Relaxed structures: TiCrAl6

In TiCrAl6, a fraction x of the Al atoms was replaced by Ga. Every composition used one cell of 16 atoms with 12 of these sites, and the atoms and the lattice relaxed.

TiCrAl4Ga2 (P4/mmm), spin-polarized, relaxed in PBEsol (GPAW):
{"group": "P4/mmm", "cell": {"a": 3.763, "c": 8.384}, "sites": [["Al", "4i", 0, 0.5, 0.2584], ["Cr", "1d", 0.5, 0.5, 0.5], ["Ga", "1b", 0, 0, 0.5], ["Ga", "1c", 0.5, 0.5, 0], ["Ti", "1a", 0, 0, 0]]}

TiCrGa6 (P4/mmm), spin-polarized, relaxed in PBEsol (GPAW):
{"group": "P4/mmm", "cell": {"a": 3.744, "c": 8.45}, "sites": [["Cr", "1d", 0.5, 0.5, 0.5], ["Ga", "1b", 0, 0, 0.5], ["Ga", "1c", 0.5, 0.5, 0], ["Ga", "4i", 0, 0.5, 0.2556], ["Ti", "1a", 0, 0, 0]]}
